Relaxed point defects in MgZn2Te3 (Cc)

Each is one defect in a periodic cell, named by the atoms that it adds and removes. Nearby atoms may have rearranged, and its site needn't be the most stable one. Unless it was free, the lattice is the bulk crystal's, which may come from another functional.

One interstitial Al atom (AlMg8Te24Zn16, charge -3), loosely relaxed in r2SCAN+rVV10:
49
Lattice="-6.297 6.5934 7.1425 -6.297 -6.5934 7.1425 8.8901 6.5934 7.1543" pbc="T T T"
Mg -1.272 -1.052 3.548
Zn -1.193 3.289 3.684
Te -2.622 1.221 4.484
Te 1.29 3.243 4.554
Zn -2.559 -3.179 7.141
Zn 4.934 5.598 7.147
Mg -6.272 -5.815 7.166
Mg -2.891 1.625 7.242
Zn 1.258 3.307 7.226
Zn -2.077 5.789 7.17
Al -4.728 4.573 7.254
Zn -5.648 2.303 7.394
Te 0.475 5.794 7.842
Te -3.813 -1 7.927
Te 7.339 5.282 7.975
Te 0.032 1.139 8.107
Te 3.752 3.362 8.096
Te -2.436 3.836 8.858
Zn -5.088 3.673 9.632
Mg -0.136 5.268 10.56
Mg -3.85 -1.018 10.689
Zn -7.552 1.074 10.724
Zn -3.817 7.656 10.73
Zn 0.016 1.164 10.801
Zn 3.806 3.311 10.768
Zn 3.717 7.695 10.803
Te -5.017 1.433 11.292
Te -1.303 7.665 11.512
Te -1.242 -1.082 11.617
Te 2.555 1.121 11.578
Te -8.877 3.227 11.627
Te -8.645 -1.092 11.705
Te -4.996 5.546 11.737
Te 2.538 5.453 11.663
Te 2.295 9.671 11.754
Te -1.183 3.15 11.999
Mg -4.769 1.56 14.027
Zn 2.554 5.384 14.327
Mg -1.383 7.633 14.28
Zn -4.943 5.623 14.412
Zn -0.951 3.268 14.552
Te -9.954 1.187 15.213
Te -6.369 3.482 15.179
Te 1.182 7.45 15.249
Te -2.379 1.193 15.312
Te 1.518 3.196 15.355
Te -2.47 5.341 15.378
Zn -6.372 3.287 17.824
Mg -2.477 5.293 18.247

One interstitial Al atom (AlMg8Te24Zn16, charge -2, atomic moments summing to 0.4 μB), loosely relaxed in r2SCAN+rVV10:
49
Lattice="-6.297 6.5934 7.1425 -6.297 -6.5934 7.1425 8.8901 6.5934 7.1543" pbc="T T T"
Mg -1.382 -0.981 3.628
Zn -1.193 3.31 3.684
Te -2.672 1.296 4.536
Te 1.286 3.226 4.558
Al -4.697 4.64 7.139
Zn -2.041 5.877 7.147
Mg -6.275 -5.775 7.17
Zn -2.541 -3.156 7.156
Zn 1.281 3.293 7.221
Zn 5.003 5.518 7.183
Mg -2.832 1.566 7.307
Zn -5.853 2.476 7.416
Te 0.489 5.772 7.85
Te -3.821 -0.993 7.965
Te 0.045 1.12 8.093
Te 3.766 3.338 8.113
Te 7.437 5.255 8.051
Te -2.47 3.871 8.798
Zn -4.937 3.534 9.676
Mg -0.082 5.283 10.589
Mg -3.822 -1.043 10.727
Zn -7.586 1.097 10.733
Zn -3.816 7.653 10.716
Zn -0.083 9.875 10.726
Zn 0.028 1.15 10.79
Zn 3.795 3.312 10.783
Zn 3.712 7.693 10.783
Te -5.043 1.389 11.323
Te -1.307 7.654 11.505
Te 2.553 1.119 11.579
Te -5.052 5.523 11.643
Te -8.678 -1.082 11.696
Te -1.212 -1.087 11.657
Te -8.894 3.244 11.652
Te 2.557 5.465 11.675
Te 2.324 9.683 11.757
Te -1.198 3.144 11.942
Mg -4.733 1.543 14.065
Zn 2.558 5.388 14.333
Zn -4.996 5.572 14.342
Mg -1.402 7.612 14.263
Zn -0.957 3.257 14.495
Te -9.945 1.215 15.206
Te -6.358 3.456 15.209
Te -2.316 1.149 15.304
Te -2.515 5.313 15.293
Te 1.151 7.427 15.261
Te 1.497 3.212 15.357
Mg -2.497 5.317 18.126

One interstitial Al atom (AlMg8Te24Zn16, atomic moments summing to 0.5 μB), loosely relaxed in r2SCAN+rVV10:
49
Lattice="-6.297 6.5934 7.1425 -6.297 -6.5934 7.1425 8.8901 6.5934 7.1543" pbc="T T T"
Mg -1.291 -1.053 3.541
Zn -1.155 3.337 3.644
Te -2.529 1.233 4.452
Te 1.33 3.297 4.507
Mg -6.252 -5.462 7.144
Zn 1.354 3.272 7.148
Zn -2.507 5.544 7.074
Zn 5.102 5.51 7.149
Mg -2.498 1.135 7.252
Te -3.979 3.488 7.777
Te -3.833 -1.22 7.884
Te 7.593 5.442 7.945
Te -0.025 5.373 7.965
Te 0.213 1.089 8.083
Te 3.822 3.397 8.059
Al -2.506 1.652 10.124
Zn -3.971 3.643 10.495
Mg -3.717 -1.016 10.642
Zn -7.57 1.129 10.628
Zn 3.887 3.37 10.697
Mg 0.062 5.466 10.706
Zn 3.874 7.683 10.747
Zn -3.727 7.772 10.699
Zn 0.31 1.041 10.773
Te -1.237 7.772 11.516
Te 2.483 9.797 11.502
Te -8.661 -1.063 11.589
Te -1.086 -1.076 11.648
Te 2.772 1.139 11.552
Te -5.107 1.259 11.569
Te -8.823 3.244 11.582
Te 2.671 5.508 11.624
Te -5.008 5.67 11.661
Te -0.925 3.156 11.853
Zn 2.441 9.886 14.108
Zn -8.809 3.263 14.221
Mg -5.035 1.107 14.319
Zn -4.95 5.474 14.309
Zn 2.56 5.48 14.256
Mg -1.207 7.715 14.272
Zn -1.112 3.183 14.478
Te -2.444 5.375 15.076
Te 1.411 7.689 15.149
Te -9.944 1.105 15.207
Te -2.416 1.052 15.239
Te -6.334 3.398 15.155
Te 1.366 3.372 15.299
Zn -6.296 3.331 17.786
Mg -2.361 5.4 17.822

One interstitial Al atom (AlMg16Te48Zn32, charge +1), relaxed in r2SCAN+rVV10:
97
Lattice="5.0005 0 -14.2909 -15.1871 0 -0.0118 -7.5936 13.1869 -0.0059" pbc="T T T"
Mg -2.597 1.139 -14.294
Zn -6.388 3.256 -14.293
Mg -6.396 7.727 -14.298
Zn -6.381 12.108 -14.293
Te -7.668 5.409 -13.476
Te -0.109 5.352 -13.513
Te -11.474 12.005 -13.49
Te -3.881 12.016 -13.476
Te -7.581 1.096 -13.366
Te 0.013 1.075 -13.358
Te -11.511 3.402 -13.38
Te -3.914 3.388 -13.363
Te -11.315 7.69 -13.387
Te -3.773 7.667 -13.379
Te -15.307 10.017 -13.403
Te -7.675 10.001 -13.365
Al -13.907 7.785 -11.532
Mg -11.417 12.107 -10.752
Zn -7.623 1.137 -10.731
Zn -0.041 1.075 -10.719
Zn -11.417 3.328 -10.742
Zn -3.858 3.334 -10.72
Mg -7.611 5.447 -10.728
Mg -0.115 5.358 -10.724
Zn -11.24 7.681 -10.678
Zn -3.876 7.688 -10.748
Zn -7.593 9.981 -10.724
Zn -15.364 10.069 -10.711
Mg -3.882 12.096 -10.729
Te -5.137 1.189 -9.887
Te 2.449 1.218 -9.881
Te -8.812 7.797 -9.862
Te -1.357 7.792 -9.873
Te -1.389 3.139 -9.771
Te -8.951 3.216 -9.793
Te -12.616 5.517 -9.779
Te -5.009 5.513 -9.783
Te -12.74 9.82 -9.771
Te -5.123 9.805 -9.793
Te -8.826 12.102 -9.784
Te -16.465 12.197 -9.77
Mg -12.693 1.138 -7.135
Mg -5.096 1.142 -7.128
Zn -1.299 3.24 -7.12
Zn -8.883 3.263 -7.137
Zn -12.681 5.505 -7.102
Zn -5.088 5.501 -7.133
Mg -16.494 7.731 -7.104
Mg -8.882 7.73 -7.097
Zn -12.689 9.851 -7.067
Zn -5.087 9.859 -7.136
Zn -16.486 12.118 -7.122
Zn -8.879 12.106 -7.135
Te -10.177 5.415 -6.326
Te -2.583 5.402 -6.336
Te -13.98 12.013 -6.33
Te -6.38 12.007 -6.325
Te -10.077 1.103 -6.211
Te -2.483 1.079 -6.206
Te -14.002 3.402 -6.222
Te -6.404 3.405 -6.216
Te -13.877 7.678 -6.206
Te -6.259 7.685 -6.214
Te -17.791 10.009 -6.232
Te -10.194 10.001 -6.217
Zn -10.132 1.108 -3.566
Zn -2.538 1.083 -3.561
Zn -13.933 3.339 -3.568
Zn -6.339 3.335 -3.566
Mg -10.151 5.466 -3.567
Mg -2.539 5.451 -3.582
Zn -13.927 7.69 -3.557
Zn -6.348 7.687 -3.57
Zn -10.141 9.935 -3.562
Zn -17.716 9.963 -3.585
Mg -13.935 12.071 -3.568
Mg -6.349 12.069 -3.568
Te -7.633 1.191 -2.752
Te -11.426 7.785 -2.758
Te -3.821 7.788 -2.813
Te -0.039 1.194 -2.749
Te -3.851 3.191 -2.668
Te -7.529 5.508 -2.663
Te -15.237 9.8 -2.66
Te -7.649 9.795 -2.657
Te -18.917 12.114 -2.656
Te -11.451 3.202 -2.648
Te -15.118 5.512 -2.649
Te -11.321 12.102 -2.641
Mg -18.991 7.69 -0.105
Mg -15.194 1.142 -0.011
Zn -3.795 3.21 -0.033
Zn -15.154 5.465 -0.012
Zn -7.62 5.476 -0.032
Zn -15.138 9.89 -0.021
Zn -7.638 9.855 -0.015
Zn -18.969 12.137 -0.021

One interstitial Al atom (AlMg16Te48Zn32, charge +2, atomic moments summing to 0.5 μB), relaxed in r2SCAN+rVV10:
97
Lattice="5.0005 0 -14.2909 -15.1871 0 -0.0118 -7.5936 13.1869 -0.0059" pbc="T T T"
Zn -10.172 5.456 -14.301
Zn -2.611 5.5 -14.295
Te -7.683 5.413 -13.479
Te -11.47 12.016 -13.486
Te -3.873 12.002 -13.478
Te -7.574 1.083 -13.379
Te 0.02 1.086 -13.358
Te -11.503 3.392 -13.389
Te -3.906 3.398 -13.367
Te -0.071 5.433 -13.446
Te -11.393 7.691 -13.357
Te -3.781 7.675 -13.381
Te -15.265 9.958 -13.367
Te -7.695 9.991 -13.38
Al -13.895 7.796 -11.489
Zn -11.425 3.334 -10.77
Zn -3.865 7.686 -10.768
Mg -11.407 12.123 -10.759
Zn -7.635 1.148 -10.749
Zn -0.033 1.051 -10.724
Zn -3.885 3.324 -10.73
Mg -0.155 5.263 -10.675
Mg -7.597 5.433 -10.736
Zn -11.198 7.689 -10.672
Zn -7.58 9.973 -10.748
Zn -15.355 10.121 -10.69
Mg -3.899 12.105 -10.734
Te -5.159 1.18 -9.883
Te 2.447 1.237 -9.873
Te -8.792 7.788 -9.86
Te -1.282 7.774 -9.925
Te -1.426 3.074 -9.755
Te -8.968 3.223 -9.798
Te -4.994 5.517 -9.791
Te -12.649 5.565 -9.812
Te -12.748 9.796 -9.797
Te -5.11 9.798 -9.8
Te -8.818 12.079 -9.787
Te -16.48 12.214 -9.766
Mg -12.695 1.135 -7.127
Mg -5.098 1.146 -7.122
Zn -1.302 3.222 -7.106
Zn -8.891 3.258 -7.14
Zn -12.702 5.519 -7.092
Zn -5.091 5.49 -7.141
Mg -16.478 7.72 -7.11
Mg -8.896 7.724 -7.091
Zn -12.696 9.843 -7.053
Zn -5.095 9.856 -7.142
Zn -16.485 12.117 -7.11
Zn -8.878 12.102 -7.138
Te -2.58 5.398 -6.357
Te -10.194 5.407 -6.341
Te -17.791 9.996 -6.26
Te -13.978 12.006 -6.335
Te -6.381 12 -6.329
Te -10.078 1.098 -6.21
Te -2.489 1.069 -6.196
Te -14.005 3.406 -6.229
Te -6.414 3.406 -6.215
Te -13.88 7.683 -6.191
Te -6.267 7.676 -6.237
Te -10.201 10.001 -6.223
Zn -10.132 1.103 -3.565
Zn -2.538 1.085 -3.554
Zn -13.932 3.345 -3.567
Zn -6.342 3.333 -3.563
Mg -2.533 5.431 -3.601
Mg -10.143 5.462 -3.57
Zn -6.372 7.684 -3.605
Zn -10.142 9.938 -3.56
Zn -17.711 9.972 -3.613
Mg -13.935 12.061 -3.563
Mg -6.352 12.073 -3.572
Zn -13.921 7.689 -3.542
Te -3.828 7.782 -2.888
Te -7.632 1.187 -2.759
Te -0.037 1.2 -2.753
Te -11.418 7.783 -2.764
Te -11.45 3.2 -2.656
Te -15.246 9.79 -2.651
Te -7.644 9.795 -2.654
Te -18.921 12.103 -2.655
Te -3.858 3.196 -2.646
Te -15.123 5.518 -2.64
Te -7.518 5.508 -2.64
Te -11.321 12.102 -2.641
Mg -18.993 7.7 -0.209
Mg -15.186 1.128 -0.021
Mg -7.589 1.145 -0.012
Zn -3.786 3.234 -0.01
Zn -11.389 3.259 -0.017
Mg -11.402 7.724 -0.018
Zn -7.629 9.842 -0.015
Zn -15.168 9.899 -0.016
Zn -18.951 12.123 -0.023
Zn -11.384 12.102 -0.008
